Relaxed crystal structures

K2CuOsO6 (I4/mmm), relaxed in r2SCAN:
{"group": "I4/mmm", "cell": {"a": 5.355, "c": 8.849}, "sites": [["K", "4d", 0, 0.5, 0.25], ["Cu", "2a", 0, 0, 0], ["Os", "2b", 0, 0, 0.5], ["O", "4e", 0, 0, 0.2938], ["O", "8h", 0.2544, 0.2544, 0]]}

K2NiOsO6 (Fm-3m), relaxed in r2SCAN:
{"group": "Fm-3m", "cell": {"a": 7.809}, "sites": [["K", "8c", 0.25, 0.25, 0.25], ["Ni", "4a", 0, 0, 0], ["Os", "4b", 0.5, 0.5, 0.5], ["O", "24e", 0.2626, 0, 0]]}

Cs2KOsO6 (P-421m), relaxed in r2SCAN:
{"group": "P-42_1m", "cell": {"a": 6.366, "c": 9.222}, "sites": [["Cs", "2a", 0, 0, 0], ["Cs", "2b", 0, 0, 0.5], ["K", "2c", 0, 0.5, 0.2433], ["Os", "2c", 0, 0.5, 0.728], ["O", "2c", 0, 0.5, 0.5344], ["O", "2c", 0, 0.5, 0.9528], ["O", "4e", 0.1981, 0.6981, 0.7657], ["O", "4e", 0.2985, 0.7985, 0.261]]}

Cs2KOsO6 (P1), relaxed in r2SCAN:
{"group": "P1", "cell": {"a": 6.356, "b": 6.526, "c": 6.687, "alpha": 91.56, "beta": 92.07, "gamma": 118.53}, "sites": [["Cs", "1a", 0.3333, 0.6667, 0.229], ["Cs", "1a", 0.6571, 0.3392, 0.9394], ["K", "1a", 0.0123, -0.0035, 0.574], ["Os", "1a", -0.0156, 0.0009, 0.0624], ["O", "1a", 0.7174, 0.8702, 0.9049], ["O", "1a", 0.2886, 0.1653, 0.261], ["O", "1a", 0.913, 0.1639, 0.2503], ["O", "1a", 0.1646, 0.8961, 0.9375], ["O", "1a", 0.8832, 0.7582, 0.2274], ["O", "1a", 0.1225, 0.2631, 0.9204]]}
